Relaxed crystal structures

ZrCrSi (P4/nmm), relaxed in r2SCAN:
{"group": "P4/nmm", "origin": 2, "cell": {"a": 3.753, "c": 7.061}, "sites": [["Zr", "2c", 0.25, 0.25, 0.354], ["Cr", "2a", 0.75, 0.25, 0], ["Si", "2c", 0.25, 0.25, 0.7516]]}
